Relaxed structures from a DFT study of Bi on Cu's site at the 1/2⟨110⟩ edge dislocation in Cu (Fm-3m)

They can include metastable forms and reference structures, such as a clean host or a free molecule. Learned potentials proposed many of the starting structures, and made any amorphous part.

The defect in the dipole's cell (BiCu743), relaxed in PBEsol with the first 504 atoms held:
744
Lattice="39.2928 0 0 0.0652 24.6673 2.1821 0 0 8.7284" pbc="T T T"
Cu 5.089 1.185 0.643
Cu 7.713 1.241 0.63
Cu 12.999 1.242 0.629
Cu 15.63 1.194 0.639
Cu 10.354 1.254 0.627
Cu 18.799 7.198 0.646
Cu 33.928 0.782 0.716
Cu 36.534 0.855 0.705
Cu 39.145 0.963 0.687
Cu 2.47 1.083 0.664
Cu 4.413 7.314 0.707
Cu 16.393 7.328 0.745
Cu 6.801 7.376 0.841
Cu 14.007 7.36 0.882
Cu 9.194 7.347 0.952
Cu 11.606 7.337 0.968
Cu 11.69 3.262 1.247
Cu 1.09 3.043 1.344
Cu 3.714 3.163 1.313
Cu 6.355 3.248 1.277
Cu 14.358 3.248 1.267
Cu 17.007 3.177 1.303
Cu 9.016 3.266 1.251
Cu 25.071 9.005 1.345
Cu 27.552 8.967 1.328
Cu 30.038 8.955 1.322
Cu 32.524 8.962 1.328
Cu 35.009 8.998 1.342
Cu 32.599 2.797 1.386
Cu 35.184 2.846 1.381
Cu 37.776 2.931 1.367
Cu 22.6 9.085 1.366
Cu 37.483 9.075 1.36
Cu 0.648 9.191 1.385
Cu 20.147 9.207 1.397
Cu 3.089 9.328 1.43
Cu 17.708 9.346 1.448
Cu 34.923 15.206 1.37
Cu 37.361 15.303 1.44
Cu 5.526 9.432 1.498
Cu 15.269 9.433 1.52
Cu 0.508 15.44 1.487
Cu 2.964 15.559 1.514
Cu 5.437 15.64 1.531
Cu 15.375 15.643 1.532
Cu 7.921 15.679 1.546
Cu 12.893 15.679 1.548
Cu 10.399 9.442 1.607
Cu 12.832 9.444 1.587
Cu 7.966 9.455 1.571
Cu 10.407 15.689 1.554
Cu 10.356 5.27 1.825
Cu 13.034 5.269 1.841
Cu 4.961 5.233 1.935
Cu 15.742 5.24 1.909
Cu 7.671 5.276 1.856
Cu 21.044 5.02 2.031
Cu 38.989 5.01 2.039
Cu 2.3 5.124 2.001
Cu 18.425 5.138 1.986
Cu 28.745 4.833 2.072
Cu 31.298 4.831 2.073
Cu 23.625 4.925 2.056
Cu 26.189 4.862 2.068
Cu 33.853 4.858 2.071
Cu 36.414 4.918 2.061
Cu 31.277 11.031 2.054
Cu 33.744 11.046 2.075
Cu 36.209 11.102 2.103
Cu 38.665 11.208 2.132
Cu 1.818 11.341 2.164
Cu 4.266 11.46 2.203
Cu 6.72 11.522 2.248
Cu 16.533 11.468 2.212
Cu 36.041 17.319 2.158
Cu 38.456 17.451 2.243
Cu 35.344 23.451 2.234
Cu 37.963 23.549 2.213
Cu 1.288 23.669 2.191
Cu 3.9 23.779 2.171
Cu 6.506 23.856 2.16
Cu 9.114 23.892 2.158
Cu 11.727 23.894 2.159
Cu 14.338 23.862 2.16
Cu 9.175 11.532 2.286
Cu 11.625 11.528 2.291
Cu 14.078 11.518 2.26
Cu 1.626 17.575 2.27
Cu 4.123 17.67 2.273
Cu 6.636 17.729 2.274
Cu 14.188 17.732 2.275
Cu 9.154 17.755 2.276
Cu 11.671 17.755 2.277
Cu 3.779 1.138 2.835
Cu 6.399 1.22 2.817
Cu 14.316 1.224 2.814
Cu 9.031 1.251 2.81
Cu 11.678 1.251 2.809
Cu 24.998 6.94 2.784
Cu 27.512 6.899 2.781
Cu 30.03 6.886 2.78
Cu 32.547 6.896 2.782
Cu 35.064 6.934 2.784
Cu 22.495 7.017 2.787
Cu 37.572 7.008 2.784
Cu 0.765 7.115 2.794
Cu 20.02 7.13 2.805
Cu 3.209 7.248 2.841
Cu 34.956 13.138 2.828
Cu 35.231 0.814 2.894
Cu 37.838 0.906 2.879
Cu 1.16 1.023 2.858
Cu 17.591 7.269 2.869
Cu 37.408 13.226 2.871
Cu 0.561 13.357 2.907
Cu 3.01 13.484 2.937
Cu 5.608 7.36 2.953
Cu 15.2 7.36 2.996
Cu 5.47 13.57 2.965
Cu 7.936 13.607 2.993
Cu 10.403 13.612 3.007
Cu 12.869 13.604 2.997
Cu 15.334 13.572 2.97
Cu 0.148 19.567 3.039
Cu 2.738 19.674 3.008
Cu 5.306 19.753 2.991
Cu 7.864 19.8 2.985
Cu 10.417 19.815 2.985
Cu 12.971 19.803 2.987
Cu 12.81 7.347 3.118
Cu 7.995 7.365 3.088
Cu 36.807 19.45 3.092
Cu 10.399 7.336 3.155
Cu 7.683 3.263 3.444
Cu 10.353 3.264 3.428
Cu 13.026 3.259 3.437
Cu 39.077 2.984 3.539
Cu 2.4 3.104 3.512
Cu 18.324 3.12 3.504
Cu 5.032 3.214 3.477
Cu 15.685 3.222 3.467
Cu 23.833 9.04 3.537
Cu 26.311 8.982 3.518
Cu 28.795 8.958 3.506
Cu 31.281 8.956 3.506
Cu 33.767 8.975 3.517
Cu 36.248 9.031 3.533
Cu 31.308 2.786 3.568
Cu 33.891 2.817 3.567
Cu 36.479 2.884 3.558
Cu 21.371 9.142 3.562
Cu 38.715 9.129 3.553
Cu 1.87 9.259 3.587
Cu 18.926 9.278 3.602
Cu 4.307 9.389 3.643
Cu 36.143 15.245 3.589
Cu 38.58 15.371 3.648
Cu 14.05 9.445 3.74
Cu 16.489 9.4 3.664
Cu 6.747 9.452 3.719
Cu 1.733 15.503 3.684
Cu 4.199 15.605 3.705
Cu 6.678 15.664 3.721
Cu 9.164 15.687 3.733
Cu 11.65 15.686 3.735
Cu 14.135 15.665 3.723
Cu 38.032 21.527 3.731
Cu 1.356 21.648 3.703
Cu 3.956 21.751 3.683
Cu 6.545 21.821 3.673
Cu 14.296 21.827 3.674
Cu 9.128 21.856 3.671
Cu 11.711 21.858 3.672
Cu 9.183 9.448 3.778
Cu 11.615 9.441 3.786
Cu 35.399 21.422 3.766
Cu 9.018 5.274 4.016
Cu 11.693 5.269 4.009
Cu 17.093 5.196 4.133
Cu 6.315 5.265 4.074
Cu 14.385 5.262 4.051
Cu 24.909 4.889 4.246
Cu 35.132 4.884 4.25
Cu 22.338 4.968 4.228
Cu 37.699 4.961 4.234
Cu 0.993 5.065 4.204
Cu 19.741 5.077 4.194
Cu 3.622 5.183 4.154
Cu 32.511 11.035 4.245
Cu 27.468 4.844 4.253
Cu 30.021 4.828 4.255
Cu 32.575 4.841 4.255
Cu 34.978 11.068 4.271
Cu 37.438 11.149 4.3
Cu 0.595 11.273 4.329
Cu 34.846 17.277 4.274
Cu 5.203 23.822 4.347
Cu 15.642 23.831 4.346
Cu 7.809 23.879 4.34
Cu 10.42 23.897 4.341
Cu 13.033 23.882 4.341
Cu 3.041 11.406 4.365
Cu 17.758 11.419 4.373
Cu 5.492 11.499 4.407
Cu 15.305 11.501 4.418
Cu 37.243 17.382 4.391
Cu 0.389 17.517 4.444
Cu 34.033 23.419 4.424
Cu 36.653 23.495 4.406
Cu 39.272 23.609 4.384
Cu 2.595 23.727 4.363
Cu 7.948 11.531 4.452
Cu 10.4 11.53 4.475
Cu 12.851 11.526 4.461
Cu 2.872 17.626 4.455
Cu 5.379 17.704 4.455
Cu 7.895 17.745 4.457
Cu 12.93 17.747 4.459
Cu 10.413 17.758 4.459
Cu 2.47 1.083 5.029
Cu 5.089 1.185 5.007
Cu 7.713 1.241 4.994
Cu 12.999 1.242 4.993
Cu 15.63 1.194 5.003
Cu 10.354 1.254 4.991
Cu 26.254 6.915 4.964
Cu 28.771 6.889 4.962
Cu 31.288 6.888 4.963
Cu 33.806 6.911 4.966
Cu 23.744 6.974 4.967
Cu 36.32 6.966 4.966
Cu 21.253 7.069 4.975
Cu 38.819 7.058 4.969
Cu 1.993 7.179 4.992
Cu 18.799 7.198 5.011
Cu 33.728 13.119 4.987
Cu 36.183 13.174 5.033
Cu 33.928 0.782 5.08
Cu 36.534 0.855 5.07
Cu 39.145 0.963 5.051
Cu 4.413 7.314 5.071
Cu 16.393 7.328 5.109
Cu 38.631 13.289 5.072
Cu 1.784 13.423 5.105
Cu 4.239 13.533 5.133
Cu 6.801 7.376 5.206
Cu 14.007 7.36 5.246
Cu 6.703 13.594 5.162
Cu 9.17 13.612 5.185
Cu 11.636 13.61 5.187
Cu 14.101 13.593 5.167
Cu 38.132 19.508 5.243
Cu 1.447 19.623 5.204
Cu 4.023 19.717 5.18
Cu 6.586 19.781 5.169
Cu 9.141 19.811 5.166
Cu 11.694 19.812 5.167
Cu 14.249 19.785 5.171
Cu 9.194 7.347 5.316
Cu 11.606 7.337 5.332
Cu 35.464 19.403 5.313
Cu 6.355 3.248 5.641
Cu 14.358 3.248 5.632
Cu 9.016 3.266 5.615
Cu 11.69 3.262 5.612
Cu 35.184 2.846 5.746
Cu 37.776 2.931 5.731
Cu 1.09 3.043 5.708
Cu 3.714 3.163 5.677
Cu 17.007 3.177 5.668
Cu 25.071 9.005 5.709
Cu 27.552 8.967 5.693
Cu 30.038 8.955 5.686
Cu 32.524 8.962 5.692
Cu 35.009 8.998 5.707
Cu 22.6 9.085 5.73
Cu 37.483 9.075 5.724
Cu 34.923 15.206 5.734
Cu 32.599 2.797 5.75
Cu 0.648 9.191 5.75
Cu 20.147 9.207 5.761
Cu 3.089 9.328 5.794
Cu 17.708 9.346 5.812
Cu 37.361 15.303 5.804
Cu 5.526 9.432 5.862
Cu 15.269 9.433 5.884
Cu 7.966 9.455 5.936
Cu 0.508 15.44 5.851
Cu 2.964 15.559 5.878
Cu 5.437 15.64 5.896
Cu 15.375 15.643 5.896
Cu 7.921 15.679 5.91
Cu 10.407 15.689 5.918
Cu 12.893 15.679 5.912
Cu 36.717 21.469 5.93
Cu 39.343 21.589 5.898
Cu 2.658 21.703 5.874
Cu 5.251 21.791 5.859
Cu 7.837 21.843 5.854
Cu 13.003 21.847 5.855
Cu 10.42 21.861 5.854
Cu 10.399 9.442 5.971
Cu 12.832 9.444 5.951
Cu 7.671 5.276 6.22
Cu 10.356 5.27 6.189
Cu 13.034 5.268 6.205
Cu 18.425 5.138 6.35
Cu 4.961 5.233 6.299
Cu 15.742 5.24 6.273
Cu 28.745 4.833 6.436
Cu 31.298 4.831 6.437
Cu 23.625 4.925 6.421
Cu 26.189 4.862 6.432
Cu 33.853 4.858 6.435
Cu 36.414 4.918 6.425
Cu 21.044 5.02 6.395
Cu 38.989 5.01 6.403
Cu 2.3 5.124 6.365
Cu 31.277 11.031 6.418
Cu 33.744 11.046 6.439
Cu 36.209 11.102 6.468
Cu 38.665 11.208 6.496
Cu 1.818 11.341 6.528
Cu 36.041 17.319 6.522
Cu 3.9 23.779 6.536
Cu 6.506 23.856 6.524
Cu 9.114 23.892 6.523
Cu 11.727 23.894 6.523
Cu 14.338 23.862 6.525
Cu 4.266 11.46 6.567
Cu 6.72 11.522 6.612
Cu 9.175 11.532 6.65
Cu 14.078 11.518 6.624
Cu 16.533 11.468 6.577
Cu 38.456 17.451 6.607
Cu 1.626 17.575 6.634
Cu 4.123 17.67 6.637
Cu 6.636 17.729 6.638
Cu 14.188 17.732 6.639
Cu 9.154 17.755 6.641
Cu 11.671 17.755 6.642
Cu 35.344 23.451 6.598
Cu 37.963 23.549 6.577
Cu 1.288 23.669 6.555
Cu 11.625 11.528 6.655
Cu 24.998 6.94 7.148
Cu 27.512 6.899 7.145
Cu 30.03 6.886 7.144
Cu 32.547 6.896 7.146
Cu 35.064 6.934 7.148
Cu 37.572 7.008 7.148
Cu 37.838 0.906 7.243
Cu 1.16 1.023 7.222
Cu 3.779 1.138 7.199
Cu 6.399 1.22 7.181
Cu 14.316 1.224 7.178
Cu 9.031 1.251 7.173
Cu 11.678 1.251 7.173
Cu 22.495 7.017 7.151
Cu 0.765 7.115 7.157
Cu 20.02 7.13 7.168
Cu 3.209 7.248 7.204
Cu 17.591 7.269 7.233
Cu 34.956 13.138 7.192
Cu 37.408 13.226 7.235
Cu 35.231 0.814 7.258
Cu 5.608 7.36 7.316
Cu 0.561 13.357 7.271
Cu 3.01 13.484 7.302
Cu 5.47 13.57 7.33
Cu 15.334 13.572 7.334
Cu 7.864 19.8 7.349
Cu 10.417 19.815 7.349
Cu 15.2 7.36 7.36
Cu 7.936 13.607 7.357
Cu 10.403 13.612 7.371
Cu 12.869 13.604 7.362
Cu 0.148 19.567 7.403
Cu 2.738 19.674 7.372
Cu 5.306 19.753 7.355
Cu 12.971 19.803 7.351
Cu 10.399 7.336 7.519
Cu 12.809 7.347 7.482
Cu 7.995 7.365 7.452
Cu 36.807 19.45 7.456
Cu 5.032 3.214 7.841
Cu 15.685 3.222 7.83
Cu 7.683 3.263 7.808
Cu 10.353 3.264 7.792
Cu 13.026 3.259 7.801
Cu 31.308 2.786 7.932
Cu 33.891 2.817 7.931
Cu 36.479 2.884 7.921
Cu 39.077 2.984 7.902
Cu 2.4 3.104 7.875
Cu 18.324 3.12 7.868
Cu 23.833 9.04 7.901
Cu 26.311 8.982 7.882
Cu 28.795 8.958 7.869
Cu 31.281 8.956 7.869
Cu 33.767 8.975 7.881
Cu 36.248 9.031 7.896
Cu 21.371 9.142 7.926
Cu 38.715 9.129 7.917
Cu 1.87 9.259 7.951
Cu 18.926 9.278 7.965
Cu 4.307 9.389 8.007
Cu 16.489 9.4 8.028
Cu 36.143 15.245 7.954
Cu 38.58 15.371 8.013
Cu 1.733 15.503 8.049
Cu 3.956 21.751 8.048
Cu 6.545 21.821 8.037
Cu 14.296 21.827 8.038
Cu 9.128 21.856 8.036
Cu 11.711 21.858 8.036
Cu 9.183 9.448 8.142
Cu 14.05 9.445 8.104
Cu 6.747 9.452 8.083
Cu 4.199 15.605 8.07
Cu 6.678 15.664 8.086
Cu 9.164 15.687 8.098
Cu 11.65 15.686 8.099
Cu 14.135 15.665 8.088
Cu 35.399 21.422 8.13
Cu 38.032 21.527 8.095
Cu 1.356 21.648 8.067
Cu 11.615 9.441 8.15
Cu 6.315 5.265 8.438
Cu 9.018 5.274 8.38
Cu 11.693 5.269 8.373
Cu 14.385 5.262 8.414
Cu 3.622 5.183 8.518
Cu 17.093 5.196 8.497
Cu 27.468 4.844 8.616
Cu 30.021 4.828 8.618
Cu 32.575 4.841 8.619
Cu 24.909 4.889 8.609
Cu 35.132 4.884 8.613
Cu 22.338 4.968 8.592
Cu 37.699 4.961 8.597
Cu 0.993 5.065 8.568
Cu 19.741 5.077 8.558
Cu 32.511 11.035 8.608
Cu 34.978 11.068 8.635
Cu 34.846 17.277 8.638
Cu 37.438 11.149 8.663
Cu 0.595 11.273 8.693
Cu 3.041 11.406 8.729
Cu 17.758 11.419 8.737
Cu 39.272 23.609 8.749
Cu 2.595 23.727 8.727
Cu 5.203 23.822 8.711
Cu 15.642 23.831 8.711
Cu 7.809 23.879 8.705
Cu 10.42 23.897 8.706
Cu 13.033 23.882 8.706
Cu 5.492 11.499 8.771
Cu 7.948 11.531 8.816
Cu 10.4 11.53 8.839
Cu 12.851 11.526 8.825
Cu 15.305 11.501 8.782
Cu 37.243 17.382 8.756
Cu 0.389 17.517 8.809
Cu 2.872 17.626 8.82
Cu 5.379 17.704 8.82
Cu 7.895 17.745 8.822
Cu 12.93 17.747 8.823
Cu 10.413 17.758 8.824
Cu 34.033 23.419 8.789
Cu 36.653 23.495 8.771
Cu 26.254 6.915 9.328
Cu 28.771 6.889 9.326
Cu 31.288 6.888 9.327
Cu 33.806 6.911 9.329
Cu 23.744 6.974 9.331
Cu 36.32 6.966 9.33
Cu 21.253 7.069 9.338
Cu 38.819 7.058 9.332
Cu 1.993 7.179 9.356
Cu 33.728 13.119 9.352
Cu 36.183 13.174 9.398
Cu 38.631 13.289 9.437
Cu 1.784 13.423 9.47
Cu 4.239 13.533 9.498
Cu 6.703 13.594 9.527
Cu 9.17 13.612 9.549
Cu 14.101 13.593 9.532
Cu 4.023 19.717 9.545
Cu 6.586 19.781 9.534
Cu 9.141 19.811 9.531
Cu 11.694 19.812 9.532
Cu 14.249 19.785 9.536
Cu 11.636 13.61 9.552
Cu 38.132 19.508 9.608
Cu 1.447 19.623 9.568
Cu 35.464 19.403 9.677
Cu 2.658 21.703 10.239
Cu 5.251 21.791 10.224
Cu 7.837 21.843 10.218
Cu 13.003 21.847 10.22
Cu 10.42 21.861 10.219
Cu 36.717 21.469 10.295
Cu 39.343 21.589 10.263
Cu 26.098 0.797 0.698
Cu 28.73 0.78 0.72
Cu 31.332 0.762 0.721
Cu 23.49 0.872 0.686
Cu 20.859 0.994 0.683
Cu 18.245 1.103 0.661
Cu 19.634 3.064 1.338
Cu 27.432 2.806 1.38
Cu 30.021 2.794 1.386
Cu 22.252 2.944 1.358
Cu 24.846 2.856 1.372
Cu 25.18 15.167 1.37
Cu 22.725 15.263 1.434
Cu 20.293 15.445 1.479
Cu 17.843 15.566 1.507
Cu 28.853 17.302 1.917
Cu 31.264 17.286 1.932
Cu 26.449 17.255 2.012
Cu 33.656 17.263 2.028
Cu 26.347 11.047 2.078
Cu 28.811 11.034 2.054
Cu 23.882 11.099 2.111
Cu 21.426 11.212 2.138
Cu 18.981 11.356 2.171
Cu 24.009 17.19 2.19
Cu 21.621 17.455 2.237
Cu 24.808 23.466 2.203
Cu 22.138 23.607 2.21
Cu 19.54 23.696 2.189
Cu 16.939 23.795 2.172
Cu 19.17 17.584 2.261
Cu 16.686 17.675 2.268
Cu 30.114 23.413 2.257
Cu 32.732 23.407 2.251
Cu 27.503 23.465 2.254
Cu 16.936 1.155 2.832
Cu 25.142 13.129 2.833
Cu 27.596 13.119 2.783
Cu 30.049 13.11 2.763
Cu 32.501 13.109 2.784
Cu 24.794 0.819 2.869
Cu 27.4 0.764 2.884
Cu 30.028 0.761 2.903
Cu 32.634 0.768 2.904
Cu 22.185 0.915 2.861
Cu 19.556 1.044 2.854
Cu 22.687 13.214 2.876
Cu 20.243 13.366 2.905
Cu 17.793 13.493 2.937
Cu 20.629 19.585 3.028
Cu 18.068 19.687 3.004
Cu 15.518 19.761 2.991
Cu 23.202 19.444 3.174
Cu 31.455 19.364 3.226
Cu 34.125 19.373 3.168
Cu 26.243 19.387 3.33
Cu 28.836 19.378 3.251
Cu 23.552 2.892 3.547
Cu 20.949 2.996 3.529
Cu 26.396 15.196 3.514
Cu 28.836 15.198 3.455
Cu 31.269 15.189 3.461
Cu 33.704 15.186 3.515
Cu 26.139 2.821 3.558
Cu 28.722 2.788 3.563
Cu 23.954 15.207 3.611
Cu 21.518 15.371 3.644
Cu 19.073 15.513 3.675
Cu 16.61 15.609 3.701
Cu 24.752 21.411 3.731
Cu 22.05 21.557 3.731
Cu 19.453 21.672 3.703
Cu 16.872 21.765 3.685
Cu 27.509 21.421 3.823
Cu 30.134 21.395 3.824
Cu 32.768 21.381 3.804
Cu 27.65 17.294 4.127
Cu 30.062 17.296 4.095
Cu 27.579 11.04 4.244
Cu 30.045 11.028 4.231
Cu 32.463 17.272 4.154
Cu 25.114 11.07 4.277
Cu 22.653 11.152 4.307
Cu 20.203 11.286 4.334
Cu 25.244 17.283 4.253
Cu 22.839 17.363 4.403
Cu 20.405 17.525 4.435
Cu 17.932 17.634 4.446
Cu 26.126 23.418 4.383
Cu 28.798 23.42 4.442
Cu 31.425 23.405 4.441
Cu 23.492 23.499 4.365
Cu 20.848 23.636 4.382
Cu 18.24 23.749 4.365
Cu 15.437 17.707 4.453
Cu 28.827 13.107 4.948
Cu 20.877 0.975 5.037
Cu 18.249 1.1 5.025
Cu 26.371 13.122 4.987
Cu 31.276 13.107 4.951
Cu 23.913 13.165 5.044
Cu 26.098 0.789 5.064
Cu 28.705 0.751 5.071
Cu 31.326 0.756 5.085
Cu 23.49 0.868 5.05
Cu 21.463 13.291 5.071
Cu 19.017 13.435 5.102
Cu 16.563 13.538 5.135
Cu 21.914 19.515 5.233
Cu 19.348 19.637 5.195
Cu 16.793 19.728 5.178
Cu 24.674 19.406 5.319
Cu 27.524 19.371 5.431
Cu 30.136 19.37 5.423
Cu 32.783 19.363 5.384
Cu 30.056 15.193 5.633
Cu 27.432 2.803 5.742
Cu 30.014 2.783 5.747
Cu 22.252 2.944 5.721
Cu 24.847 2.855 5.735
Cu 19.639 3.057 5.699
Cu 25.179 15.2 5.737
Cu 27.628 15.184 5.652
Cu 32.486 15.184 5.665
Cu 22.732 15.291 5.809
Cu 20.296 15.447 5.842
Cu 17.842 15.564 5.87
Cu 26.102 21.384 5.908
Cu 23.403 21.474 5.873
Cu 20.76 21.61 5.893
Cu 18.164 21.72 5.875
Cu 15.582 21.801 5.861
Cu 28.8 21.397 6.004
Cu 31.447 21.384 5.999
Cu 34.086 21.394 5.969
Cu 26.456 17.251 6.342
Cu 28.858 17.296 6.28
Cu 31.265 17.286 6.296
Cu 26.347 11.047 6.439
Cu 28.814 11.028 6.417
Cu 33.656 17.264 6.392
Cu 23.881 11.1 6.474
Cu 21.425 11.212 6.5
Cu 18.979 11.354 6.534
Cu 24.055 17.309 6.504
Cu 24.81 23.47 6.544
Cu 16.94 23.794 6.537
Cu 21.63 17.45 6.6
Cu 19.171 17.581 6.623
Cu 16.687 17.675 6.631
Cu 27.437 23.4 6.588
Cu 30.101 23.402 6.621
Cu 32.731 23.406 6.617
Cu 22.183 23.56 6.551
Cu 19.551 23.69 6.554
Cu 27.606 13.102 7.142
Cu 30.052 13.109 7.128
Cu 32.502 13.109 7.149
Cu 24.795 0.831 7.24
Cu 22.178 0.929 7.228
Cu 19.561 1.04 7.214
Cu 16.939 1.153 7.195
Cu 25.143 13.124 7.194
Cu 22.683 13.212 7.237
Cu 27.407 0.778 7.25
Cu 30.017 0.752 7.26
Cu 32.629 0.765 7.265
Cu 20.238 13.36 7.267
Cu 17.791 13.492 7.301
Cu 23.198 19.45 7.355
Cu 20.626 19.578 7.387
Cu 18.069 19.684 7.365
Cu 15.519 19.76 7.355
Cu 26.151 19.368 7.451
Cu 34.125 19.373 7.532
Cu 28.811 19.374 7.606
Cu 31.451 19.364 7.587
Cu 28.844 15.197 7.818
Cu 31.271 15.19 7.826
Cu 26.141 2.827 7.922
Cu 28.726 2.794 7.928
Cu 23.551 2.897 7.912
Cu 20.946 3.001 7.895
Cu 23.948 15.201 7.948
Cu 26.419 15.151 7.861
Cu 33.705 15.186 7.88
Cu 21.507 15.357 8.005
Cu 19.069 15.51 8.039
Cu 24.743 21.497 8.007
Cu 16.872 21.763 8.048
Cu 16.609 15.608 8.065
Cu 27.44 21.387 8.146
Cu 22.078 21.547 8.067
Cu 19.461 21.667 8.063
Cu 30.118 21.386 8.181
Cu 32.766 21.38 8.167
Cu 27.647 17.299 8.485
Cu 30.059 17.3 8.459
Cu 32.462 17.273 8.518
Cu 27.581 11.035 8.608
Cu 30.045 11.03 8.597
Cu 25.115 11.064 8.639
Cu 25.268 17.145 8.575
Cu 22.651 11.147 8.669
Cu 20.202 11.282 8.698
Cu 22.828 17.337 8.734
Cu 23.487 23.524 8.744
Cu 20.864 23.628 8.734
Cu 18.245 23.744 8.725
Cu 20.402 17.52 8.797
Cu 17.931 17.632 8.81
Cu 15.437 17.706 8.817
Cu 26.131 23.436 8.769
Cu 28.767 23.4 8.784
Cu 31.415 23.399 8.801
Cu 28.824 13.114 9.314
Cu 31.274 13.108 9.316
Cu 26.373 13.107 9.351
Cu 23.913 13.151 9.401
Cu 21.46 13.28 9.435
Cu 19.017 13.433 9.467
Cu 16.563 13.538 9.5
Cu 16.791 19.727 9.542
Cu 21.865 19.518 9.577
Cu 19.334 19.636 9.558
Bi 24.734 19.438 9.724
Cu 32.785 19.363 9.748
Cu 27.577 19.383 9.799
Cu 30.147 19.372 9.783
Cu 27.619 15.195 10.018
Cu 30.052 15.197 9.998
Cu 32.485 15.184 10.03
Cu 18.16 21.721 10.237
Cu 15.581 21.801 10.225
Cu 34.087 21.395 10.333
Cu 20.741 21.619 10.255
Cu 23.294 21.581 10.307
Cu 28.825 21.413 10.363
Cu 31.45 21.385 10.36
Cu 26.252 21.507 10.385
